Relaxed structures: amorphous Zr50B28W22

A learned potential made each cell by melting and quenching, and DFT then relaxed it at 0 K.

A cell of the glass, with its volume free (28 B, 22 W and 50 Zr atoms), relaxed in r2SCAN:
100
Lattice="11.8996 0 0 0 11.8996 0 0 0 11.8996" pbc="T T T"
B 5.713 9.634 0.018
Zr 5.529 0.193 0.18
Zr 2.591 0.477 0.16
Zr 4.55 3.22 0.295
B 7.249 10.198 0.35
B 9.63 2.081 0.48
W 8.278 0.215 0.597
Zr 9.254 6.867 0.877
Zr 11.026 11.764 1.04
B 2.314 7.679 1.072
W 3.995 6.22 1.531
B 0.75 1.343 1.639
Zr 8.265 4.121 1.61
Zr 0.997 5.445 1.604
B 10.536 5.115 1.7
Zr 3.678 9.619 1.675
B 3.129 4.293 1.815
W 11.211 3.019 1.872
Zr 6.377 7.99 1.901
Zr 9.011 9.366 1.902
Zr 0.293 8.682 2.152
W 6.337 2.282 2.599
W 2.18 2.57 2.601
B 10.976 6.592 2.641
W 8.952 1.729 2.733
B 4.355 3.406 2.698
B 9.101 11.506 2.662
W 4.208 0.857 2.819
B 2.337 7.251 2.771
Zr 6.58 11.189 2.769
Zr 1.609 11.484 3.04
Zr 6.103 5.2 3.414
B 8.138 6.978 3.417
B 0.68 3.991 3.758
W 10.77 10.673 3.861
Zr 10.111 4.811 4.08
Zr 2.968 5.087 4.138
Zr 11.53 1.778 4.29
W 0.636 6.595 4.28
Zr 10.131 8.029 4.496
Zr 4.073 10.432 4.617
Zr 4.369 7.618 4.661
B 1.882 2.984 4.767
W 4.419 2.93 4.884
Zr 7.373 9.195 4.902
Zr 8.835 0.217 5.13
Zr 7.496 3.161 5.266
Zr 0.928 9.319 5.286
Zr 2.3 0.67 5.725
Zr 5.738 0.653 5.727
B 11.787 11.586 5.711
Zr 7.889 6.142 6.042
Zr 0.479 4.372 6.159
W 5.125 5.132 6.343
B 6.062 7.514 6.449
W 2.26 6.669 6.604
B 5.564 3.004 7.027
Zr 10.82 6.602 7.03
W 5.628 9.532 7.005
B 7.486 10.832 7.117
B 0.64 11.056 7.228
Zr 2.888 3.269 7.33
W 9.528 3.937 7.276
Zr 2.926 9.409 7.283
Zr 10.023 10.417 7.347
B 4.34 11.392 7.527
Zr 11.586 1.478 7.556
Zr 7.921 1.389 7.728
B 3.592 5.596 7.9
B 6.035 11.526 7.918
W 7.917 8.519 7.98
W 7.091 4.135 8.301
B 1.014 5.907 8.317
Zr 0.455 8.757 8.406
B 9.993 8.266 8.576
Zr 5.526 7.01 8.699
Zr 2.287 0.279 8.85
W 11.561 4.163 8.867
B 1.349 2.654 9.022
Zr 5.079 1.462 9.086
W 4.674 4.302 9.306
Zr 8.813 6.233 9.444
W 2.719 7.046 9.407
Zr 4.486 10.067 9.714
W 11.864 11.308 9.679
B 2.952 2.465 9.773
Zr 7.436 10.94 9.781
Zr 9.753 1.076 10.047
Zr 0.009 6.682 10.48
Zr 1.939 4.424 10.622
Zr 10.044 9.519 10.646
Zr 7.357 2.6 10.899
W 7.221 8.264 10.906
B 4.013 5.746 10.974
Zr 0.348 1.976 11.103
Zr 1.659 9.313 11.191
Zr 10.165 4.228 11.295
Zr 6.451 5.635 11.451
W 4.447 7.892 11.498
B 2.418 6.651 11.587

A cell of the glass, with its volume free (28 B, 22 W and 50 Zr atoms), relaxed in r2SCAN:
100
Lattice="11.9075 0 0 0 11.9075 0 0 0 11.9075" pbc="T T T"
Zr 5.526 4.407 0.07
Zr 3.525 11.315 0.112
B 6.582 2.212 0.348
Zr 8.854 3.285 0.402
B 7.804 5.472 0.712
B 3.112 3.753 1.047
B 1.727 8.263 1.028
B 11.583 0.225 1.137
W 1.241 10.501 1.131
Zr 3.212 6.363 1.334
Zr 8.66 7.747 1.449
B 10.937 4.355 1.511
Zr 5.642 9.351 1.509
Zr 1.72 1.672 1.728
W 4.612 1.916 1.678
B 3.078 9.181 1.721
Zr 11.74 6.909 1.949
B 7.987 10.259 1.942
Zr 10.438 10.081 2.018
Zr 7.122 0.593 2.325
W 6.751 3.505 2.34
Zr 6.204 6.454 2.365
Zr 10.445 2.101 2.643
Zr 9.063 5.261 3.032
Zr 1.086 4.381 3.118
Zr 3.731 11.216 3.265
Zr 4.319 4.299 3.377
Zr 0.254 11.817 3.645
B 5.292 1.898 3.815
Zr 1.433 8.978 3.767
W 9.067 11.382 3.97
Zr 4.1 7.565 4.135
Zr 7.41 8.962 4.08
B 0.505 2.31 4.151
B 10.985 6.215 4.21
W 10.571 8.355 4.214
W 2.847 1.961 4.333
Zr 7.818 2.626 4.71
B 5.177 9.724 4.791
B 3.476 9.636 5.138
B 2.829 4.1 5.2
Zr 6.212 0.047 5.251
Zr 10.761 4.145 5.326
B 8.531 4.827 5.389
Zr 6.369 5.681 5.608
Zr 0.881 6.255 5.676
Zr 10.623 1.525 5.81
B 8.728 0.119 5.906
W 10.664 10.515 5.884
Zr 1.964 11.434 5.917
B 0.114 8.66 6.022
Zr 4.716 2.816 6.273
Zr 9.607 6.948 6.295
W 3.534 5.716 6.459
W 5.585 8.116 6.513
Zr 1.26 3.026 6.581
W 2.378 8.436 6.604
Zr 7.909 10.047 6.961
W 7.871 1.461 7.3
B 0.527 9.888 7.277
Zr 4.382 10.5 7.291
W 8.314 4.16 7.432
B 9.627 0.009 7.518
W 0.149 0.252 7.811
B 6.383 2.969 7.951
B 1.788 6.396 7.956
W 0.194 7.906 8.25
Zr 2.82 1.227 8.391
B 8.988 5.952 8.397
W 7.299 7.448 8.419
Zr 11.293 5.154 8.542
W 5.753 0.702 8.582
Zr 5.669 5.097 8.737
B 4.933 2.801 8.817
Zr 3.814 7.495 8.827
Zr 10.055 2.137 9.027
Zr 2.793 4.404 9.012
B 8.315 9.224 9.157
Zr 10.628 10.386 9.21
Zr 2.026 10.142 9.324
W 8.113 11.642 9.331
W 9.826 7.506 9.627
Zr 5.807 9.649 9.682
B 4.22 11.584 9.665
W 7.154 2.609 9.99
W 8.248 5.081 10.269
Zr 0.563 0.721 10.711
Zr 1.406 6.579 10.686
B 3.918 6.054 10.796
Zr 3.914 2.219 10.938
Zr 6.266 7.127 11.203
Zr 11.704 8.707 11.386
Zr 6.192 0.001 11.488
B 3.042 4.678 11.467
W 3.491 8.456 11.517
Zr 8.531 9.701 11.457
Zr 0.704 3.807 11.698
Zr 9.338 0.585 11.766
B 11.135 10.969 11.827
W 10.198 5.795 11.871

A cell of the glass, with its volume free (28 B, 22 W and 50 Zr atoms), relaxed in r2SCAN:
100
Lattice="11.8853 0 0 0 11.8853 0 0 0 11.8853" pbc="T T T"
Zr 0.034 3.775 0.228
B 10.562 11.728 0.177
B 11.53 1.262 0.364
Zr 8.555 3.935 0.468
B 5.931 7.027 0.5
W 3.66 7.258 0.586
W 3.741 10.029 0.604
Zr 3.117 4.14 1.026
Zr 3.384 0.766 1.175
W 0.586 11.284 1.266
W 1.04 6.37 1.39
B 6.374 3.515 1.584
Zr 8.086 6.936 1.59
B 10.235 10.777 1.606
Zr 9.728 1.382 1.935
W 6.135 11.689 1.887
B 7.187 2.015 2.018
Zr 10.938 8.416 2.359
Zr 0.871 1.998 2.631
B 1.154 4.478 2.636
Zr 10.623 5.013 2.597
Zr 5.445 5.519 2.588
B 3.085 6.421 2.61
Zr 5.456 8.62 2.677
B 4.08 10.564 2.71
Zr 2.134 8.909 2.787
Zr 8.259 10.116 2.902
Zr 5.087 2.424 3.382
Zr 7.892 3.97 3.481
Zr 11.132 11.256 3.886
W 7.722 0.966 3.983
W 3.126 4.408 3.994
Zr 2.389 11.709 4.119
Zr 0.97 6.494 4.421
B 3.895 9.728 4.386
W 5.457 11.393 4.364
Zr 7.784 6.947 4.524
Zr 3.778 7.124 4.891
Zr 9.935 2.357 5.137
Zr 0.511 3.79 5.074
B 0.386 1.327 5.198
B 7.212 2.695 5.348
W 10.043 5.552 5.273
W 5.374 4.429 5.484
W 5.977 8.742 5.47
Zr 10.358 8.574 5.614
Zr 3.08 1.986 5.943
Zr 7.857 10.784 6.018
B 1.21 0.254 6.173
Zr 1.524 9.374 6.206
W 5.837 1.255 6.274
W 7.864 4.495 6.518
B 6.54 6.617 6.518
Zr 4.418 10.586 6.802
Zr 10.923 11.559 6.807
W 0.013 6.034 7.036
B 1.985 7.037 6.959
Zr 2.771 4.689 7.109
B 10.072 4.256 7.28
Zr 8.37 1.669 7.498
Zr 4.336 7.349 7.47
Zr 0.361 2.284 7.754
B 4.236 0.943 7.912
Zr 9.195 6.645 7.877
W 2.167 11.762 7.983
Zr 6.891 8.643 8.282
B 2.871 2.045 8.43
W 6.357 5.642 8.451
Zr 5.308 2.961 8.609
Zr 9.37 10.353 8.592
Zr 11.716 8.279 8.929
Zr 6.372 11.696 9.127
B 4.202 5.374 9.21
W 2.228 6.743 9.327
Zr 11.701 4.788 9.39
Zr 8.424 4.125 9.505
Zr 3.197 9.527 9.607
B 7.661 1.733 9.8
B 9.275 8.233 9.765
W 2.719 3.846 9.913
Zr 0.093 11.149 10.033
W 3.845 0.463 10.14
W 4.98 7.297 10.231
Zr 10.095 1.628 10.301
B 8.111 9.429 10.263
W 7.652 6.967 10.619
Zr 1.462 1.605 10.682
B 3.523 5.683 10.856
B 0.579 6.543 10.865
B 3.874 2.476 11.117
Zr 5.661 4.799 11.313
B 1.865 5.516 11.27
B 2.148 11.105 11.423
Zr 10.297 6.639 11.586
W 9.951 9.484 11.616
B 5.321 11.518 11.624
Zr 6.089 1.919 11.69
Zr 1.015 8.743 11.727
Zr 8.124 11.686 11.725
Zr 6.394 9.309 11.792

A cell of the glass, with its volume free (28 B, 22 W and 50 Zr atoms), relaxed in r2SCAN:
100
Lattice="11.9126 0 0 0 11.9126 0 0 0 11.9126" pbc="T T T"
Zr 5.905 8.467 0.007
B 3.397 10.001 0.171
B 7.636 0.213 0.446
W 7.223 2.523 0.42
Zr 9.823 3.945 0.496
Zr 3.45 7.191 0.647
W 4.794 2.278 0.84
B 11.643 0.356 1.152
Zr 2.105 0.144 1.344
Zr 1.233 8.93 1.261
W 9.469 0.84 1.366
Zr 8.23 6.533 1.66
B 10.685 8.63 1.898
Zr 8.204 9.926 1.891
Zr 2.572 3.246 1.962
Zr 5.518 4.808 2.042
Zr 11.611 6.111 2.064
W 4.223 10.074 2.201
Zr 6.333 0.6 2.541
Zr 11.669 2.304 2.486
W 11.337 10.682 2.713
B 3.938 1.338 2.769
B 2.937 8.484 2.971
Zr 8.278 3.086 3.103
Zr 5.554 7.735 3.125
Zr 2.887 6.08 3.23
B 0.529 0.331 3.759
W 2.107 10.549 3.757
B 4.243 0.053 3.868
B 7.878 7.091 4.053
Zr 9.265 0.093 4.209
Zr 4.929 3.055 4.227
Zr 0.572 7.892 4.219
Zr 9.941 5.574 4.328
Zr 9.55 8.761 4.253
W 6.925 5.259 4.605
B 7.24 1.318 4.676
Zr 1.202 4.542 4.692
Zr 2.325 1.409 4.763
Zr 6.211 10.573 4.815
B 8.663 2.195 5.207
Zr 3.459 8.611 5.326
Zr 11.026 2.447 5.421
B 3.779 11.32 5.373
B 7.071 2.796 5.511
B 2.189 6.455 5.54
Zr 11.841 10.646 5.792
Zr 6.427 7.926 5.961
B 2.295 10.86 6.06
Zr 4.279 5.725 6.22
W 8.688 4.148 6.289
B 10.923 8.21 6.331
Zr 5.386 1.046 6.404
B 6.827 5.618 6.779
B 3.094 0.25 6.948
B 10.68 0.641 6.909
B 0.78 3.658 6.883
W 11.241 5.481 6.924
Zr 9.009 10.072 6.896
B 1.842 5.188 6.986
W 6.029 3.703 7.199
Zr 8.723 6.964 7.193
W 4.429 10.301 7.333
Zr 8.341 1.343 7.362
Zr 1.342 7.606 7.361
Zr 3.258 3.124 7.536
B 4.579 7.923 7.681
B 11.414 9.24 7.822
Zr 1.004 1.279 7.875
B 10.922 7.578 8.021
W 10.678 2.874 8.232
W 1.723 10.399 8.175
W 5.927 6.38 8.607
Zr 6.704 9.087 8.763
W 6.203 11.586 8.798
W 0.832 4.346 8.987
Zr 10.919 11.347 8.952
B 4.915 4.382 9.079
B 8.439 10.972 9.053
Zr 8.396 4.202 9.338
Zr 3.137 5.995 9.342
Zr 3.544 0.432 9.398
W 9.634 8.845 9.459
W 10.532 5.93 9.564
Zr 5.937 2.249 9.683
Zr 3.624 8.964 9.792
Zr 0.487 8.137 10.077
W 7.887 7.146 10.239
B 10.881 3.738 10.27
Zr 8.841 1.196 10.424
Zr 3.127 3.267 10.666
W 1.602 10.949 10.675
Zr 0.183 1.785 11.138
W 8.162 10.291 11.137
Zr 6.056 5.175 11.228
B 8.849 5.705 11.321
Zr 0.823 5.13 11.655
Zr 5.411 11.575 11.658
Zr 10.923 10.42 11.793
W 10.266 7.509 11.86

A cell of the glass, with its volume free (28 B, 22 W and 50 Zr atoms), relaxed in r2SCAN:
100
Lattice="11.8678 0 0 0 11.8678 0 0 0 11.8678" pbc="T T T"
W 6.379 7.57 0.042
B 11.456 0.939 0.202
Zr 3.674 4.113 0.428
B 4.51 6.523 0.478
W 11.112 6.271 0.588
Zr 8.705 1.045 0.73
B 0.484 8.259 0.668
Zr 5.223 1.174 0.762
B 5.761 5.378 0.848
Zr 2.172 6.584 0.85
B 8.169 8.422 0.902
W 6.712 10.354 0.872
W 4.186 8.749 1.07
Zr 1.843 1.58 1.294
B 11.008 2.27 1.303
W 0.329 4.21 1.584
Zr 8.13 6.004 1.714
Zr 1.662 10.067 1.871
Zr 10.271 8.649 2.023
B 4.061 2.576 2.155
Zr 10.953 0.06 2.533
W 4.561 10.886 2.463
W 5.917 3.744 2.628
Zr 9.3 3.539 2.74
B 10.688 5.766 2.732
W 4.865 6.259 2.725
B 11.537 2.382 2.962
Zr 6.772 8.46 3.083
Zr 7.281 0.691 3.175
Zr 2.769 4.188 3.272
Zr 0.778 7.188 3.263
B 2.749 11.317 3.631
Zr 3.579 8.644 3.966
Zr 4.354 1.413 4.1
W 0.663 10.215 4.42
Zr 1.212 1.221 4.518
Zr 0.005 4.297 4.526
B 11.18 8.594 4.485
Zr 9.178 10.421 4.499
Zr 7.335 5.523 4.617
W 9.906 1.734 4.777
B 5.271 6.957 4.845
Zr 9.924 6.714 4.875
W 7.335 2.739 5.095
W 2.935 6.077 5.187
Zr 6.114 10.588 5.214
B 11.203 11.79 5.427
Zr 5.028 4.381 5.601
B 8.101 0.505 5.673
Zr 3.119 10.807 5.919
Zr 1.262 7.745 6.234
Zr 7.399 8.135 6.165
Zr 2.403 3.362 6.258
W 9.688 4.025 6.306
B 9.747 0.132 6.367
B 0.733 11.486 6.529
Zr 5.648 1.122 6.741
Zr 10.743 9.576 6.656
B 8.419 5.767 6.83
W 11.733 2.021 6.878
B 7.462 4.231 6.884
Zr 4.304 7.842 6.979
Zr 8.623 1.867 7.685
Zr 0.103 5.206 7.687
Zr 8.146 10.759 7.713
Zr 2.461 0.937 7.768
W 6.405 6.1 7.75
B 11.766 8.105 8.1
Zr 3.101 5.002 8.425
Zr 9.528 7.292 8.427
Zr 4.716 10.671 8.365
W 11.149 11.711 8.402
Zr 1.605 9.936 8.59
B 1.385 3.119 8.679
Zr 6.049 3.088 8.753
W 8.437 4.64 9.058
B 11.123 9.342 9.11
Zr 10.803 3.052 9.217
Zr 6.679 8.73 9.275
B 7.376 6.545 9.674
W 0.852 1.252 10.115
Zr 3.567 2.137 10.082
B 8.509 2.539 10.125
B 10.728 5.449 10.154
Zr 5.343 5.485 10.216
Zr 0.576 7.363 10.182
Zr 3.769 7.974 10.161
Zr 6.805 0.133 10.294
W 9.838 0.693 10.354
B 2.635 5.787 10.541
W 0.941 4.369 10.7
Zr 9.161 9.711 10.713
W 8.933 6.691 11.094
B 5.396 9.605 11.129
Zr 3.284 11.029 11.23
Zr 0.039 10.539 11.324
W 9.821 3.842 11.636
B 11.835 2.628 11.706
B 1.971 8.867 11.651
Zr 6.979 3.516 11.81

A cell of the glass, with its volume free (28 B, 22 W and 50 Zr atoms), relaxed in r2SCAN:
100
Lattice="11.9097 0 0 0 11.9097 0 0 0 11.9097" pbc="T T T"
W 7.693 9.849 0.036
B 8.735 11.703 0.008
B 5.069 5.216 0.118
B 2.879 11.265 0.22
W 6.797 6.934 0.258
B 2.042 3.463 0.416
B 5.312 3.358 0.721
Zr 3.458 1.589 1.051
Zr 1.731 9.198 1.075
Zr 9.198 2.215 1.179
Zr 4.268 7.358 1.151
Zr 0.471 1.08 1.26
Zr 10.503 10.323 1.285
Zr 4.892 10.687 1.309
B 6.325 8.784 1.36
W 9.264 5.341 1.573
W 3.614 4.41 1.704
Zr 11.396 7.192 1.669
B 2.401 11.417 1.88
W 8.496 8.157 2.011
Zr 6.541 4.855 2.203
Zr 0.659 3.874 2.393
Zr 7.862 11.113 2.602
B 8.235 1.514 3.135
Zr 5.862 1.747 3.147
Zr 2.132 6.424 3.21
W 0.723 10.623 3.273
B 0.694 8.376 3.407
B 4.46 5.74 3.484
Zr 5.877 7.853 3.473
Zr 10.575 0.596 3.721
W 2.14 0.927 3.699
Zr 9.216 3.522 3.812
Zr 3.211 9.711 3.826
Zr 8.482 6.518 4.162
Zr 10.172 9.215 4.4
Zr 3.524 3.585 4.548
Zr 11.207 6.385 4.546
B 8.877 11.079 4.936
Zr 0.295 2.93 4.982
B 4.821 8.786 5.245
Zr 6.225 10.656 5.207
W 7.991 0.983 5.258
Zr 6.214 5.263 5.322
W 3.853 6.842 5.542
W 1.499 8.352 5.529
B 2.099 1.617 5.824
B 9.994 1.961 5.789
Zr 0.811 11.258 6.032
Zr 4.238 0.569 6.111
Zr 1.446 5.463 6.085
B 9.984 0.232 6.193
B 9.328 7.496 6.219
Zr 6.312 2.805 6.434
B 8.136 6.305 6.563
Zr 9.437 4.261 6.678
Zr 6.633 8.095 6.677
W 3.702 9.601 6.884
Zr 8.615 10.297 7.245
B 6.798 0.364 7.304
Zr 11.482 8.264 7.324
Zr 11.738 1.991 7.642
B 1.671 9.396 7.645
Zr 4.063 4.554 7.655
B 5.024 6.686 7.674
W 8.797 1.504 7.838
W 2.854 2.099 7.882
W 6.918 5.378 8.207
Zr 2.681 7.174 8.274
W 5.557 10.651 8.344
W 2.381 11.568 8.407
W 10.852 11.566 8.38
B 7.648 3.31 8.543
Zr 9.296 7.001 8.528
B 4.942 8.298 8.472
B 0.571 10.062 8.732
Zr 0.75 4.797 8.766
W 5.871 1.816 8.893
Zr 9.774 3.997 9.55
W 7.698 11.633 9.62
W 6.966 8.626 9.672
B 7.921 2.126 9.871
W 5.114 6.558 10.049
B 11.118 6.019 10.081
B 7.433 6.398 10.061
Zr 9.996 9.871 10.101
W 4.145 0.245 10.26
Zr 0.48 7.968 10.344
Zr 1.247 2.268 10.412
Zr 3.613 9.309 10.357
Zr 10.129 1.168 10.605
Zr 4.086 3.437 10.569
B 5.794 10.481 10.754
Zr 0.952 11.272 10.78
Zr 7.152 4.174 11.067
Zr 2.359 5.821 11.432
Zr 9.402 7.136 11.383
B 5.632 8.869 11.627
Zr 6.527 1.081 11.846
Zr 11.416 4.467 11.841
